Relaxed structures from a DFT study of the fcc Cu(111) / B20 PtAl(001) junction

They can include metastable forms and reference structures, such as a clean host or a free molecule. Learned potentials proposed many of the starting structures, and made any amorphous part.

One of the parted halves (85 Cu atoms), relaxed in r2SCAN with the first 34 atoms held:
85
Lattice="6.7953 0 0 -0.2389 13.9358 0 0 0 32" pbc="T T F"
Cu 2.736 0.561 6.5
Cu 0.324 1.381 6.5
Cu 4.706 2.2 6.5
Cu 2.294 3.02 6.5
Cu 6.677 3.84 6.5
Cu 4.265 4.66 6.5
Cu 1.852 5.479 6.5
Cu 6.235 6.299 6.5
Cu 3.823 7.119 6.5
Cu 1.41 7.939 6.5
Cu 5.793 8.758 6.5
Cu 3.381 9.578 6.5
Cu 0.968 10.398 6.5
Cu 5.351 11.218 6.5
Cu 2.939 12.037 6.5
Cu 0.526 12.857 6.5
Cu 4.909 13.677 6.5
Cu 1.312 0.285 8.56
Cu 5.695 1.104 8.56
Cu 3.283 1.924 8.56
Cu 0.87 2.744 8.56
Cu 5.253 3.564 8.56
Cu 2.841 4.383 8.56
Cu 0.428 5.203 8.56
Cu 4.811 6.023 8.56
Cu 2.399 6.843 8.56
Cu -0.014 7.662 8.56
Cu 4.369 8.482 8.56
Cu 1.957 9.302 8.56
Cu 6.34 10.122 8.56
Cu 3.928 10.941 8.56
Cu 1.515 11.761 8.56
Cu 5.898 12.581 8.56
Cu 3.486 13.401 8.56
Cu 6.682 0.013 10.61
Cu 4.27 0.833 10.61
Cu 1.857 1.653 10.61
Cu 6.24 2.472 10.61
Cu 3.828 3.293 10.61
Cu 1.416 4.112 10.61
Cu 5.799 4.932 10.61
Cu 3.386 5.752 10.61
Cu 0.974 6.571 10.61
Cu 5.356 7.391 10.61
Cu 2.944 8.211 10.61
Cu 0.532 9.03 10.61
Cu 4.914 9.85 10.61
Cu 2.502 10.67 10.61
Cu 0.09 11.49 10.61
Cu 4.473 12.31 10.61
Cu 2.06 13.129 10.61
Cu 2.844 0.562 12.661
Cu 0.433 1.382 12.661
Cu 4.816 2.201 12.661
Cu 2.404 3.021 12.661
Cu -0.01 3.841 12.661
Cu 4.374 4.661 12.661
Cu 1.961 5.48 12.661
Cu 6.344 6.3 12.662
Cu 3.931 7.12 12.662
Cu 1.519 7.94 12.661
Cu 5.902 8.759 12.661
Cu 3.489 9.579 12.661
Cu 1.077 10.399 12.661
Cu 5.46 11.219 12.662
Cu 3.048 12.038 12.661
Cu 0.635 12.858 12.662
Cu 5.019 13.678 12.661
Cu 1.419 0.284 14.697
Cu 5.801 1.103 14.697
Cu 3.389 1.923 14.697
Cu 0.977 2.743 14.696
Cu 5.36 3.563 14.697
Cu 2.947 4.382 14.697
Cu 0.534 5.202 14.697
Cu 4.917 6.022 14.697
Cu 2.505 6.841 14.697
Cu 0.092 7.661 14.697
Cu 4.476 8.481 14.697
Cu 2.063 9.301 14.697
Cu 6.446 10.12 14.697
Cu 4.034 10.94 14.697
Cu 1.622 11.76 14.696
Cu 6.004 12.58 14.697
Cu 3.592 13.4 14.697

One of the parted halves (32 Al and 32 Pt atoms), relaxed in r2SCAN with the first 24 atoms held:
64
Lattice="6.7953 0 0 -0.2389 13.9358 0 0 0 32" pbc="T T F"
Pt 5.209 0.023 22.474
Al 2.843 1.118 22.478
Pt 1.751 3.507 22.474
Al 6.181 4.602 22.478
Pt 5.089 6.991 22.474
Al 2.723 8.086 22.478
Pt 1.632 10.474 22.474
Al 6.061 11.57 22.478
Al 0.53 0.032 23.99
Pt 6.223 2.428 23.984
Al 3.868 3.516 23.99
Pt 2.766 5.912 23.984
Al 0.411 7 23.99
Pt 6.104 9.396 23.984
Al 3.749 10.484 23.99
Pt 2.646 12.88 23.984
Al 4.552 0.682 24.924
Pt 2.186 1.777 24.92
Al 1.095 4.166 24.924
Pt 5.524 5.261 24.92
Al 4.432 7.65 24.924
Pt 2.066 8.745 24.92
Al 0.975 11.134 24.924
Pt 5.404 12.229 24.92
Al 0.108 1.707 16.775
Pt 4.537 2.873 16.816
Al 3.446 5.191 16.775
Pt 1.079 6.357 16.816
Al -0.013 8.675 16.775
Pt 4.417 9.842 16.816
Al 3.326 12.159 16.775
Pt 0.96 13.325 16.816
Al 2.833 1.144 17.496
Al 6.171 4.628 17.495
Al 2.713 8.113 17.496
Al 6.052 11.597 17.495
Pt 5.164 0.03 17.593
Pt 1.707 3.513 17.593
Pt 5.044 6.997 17.593
Pt 1.587 10.481 17.593
Al 0.504 0.031 19.13
Al 3.843 3.514 19.13
Al 0.385 6.999 19.13
Al 3.723 10.483 19.13
Pt 6.243 2.428 19.195
Pt 2.786 5.912 19.195
Pt 6.124 9.396 19.196
Pt 2.666 12.88 19.196
Al 4.572 0.679 20.038
Pt 2.207 1.746 20.014
Al 1.114 4.162 20.037
Pt 5.545 5.23 20.014
Al 4.452 7.647 20.037
Pt 2.088 8.714 20.014
Al 0.994 11.131 20.038
Pt 5.426 12.198 20.014
Al 0.078 1.776 21.589
Pt 4.486 2.865 21.566
Al 3.416 5.26 21.589
Pt 1.029 6.349 21.566
Al -0.041 8.743 21.589
Pt 4.366 9.833 21.566
Al 3.297 12.228 21.589
Pt 0.909 13.317 21.566
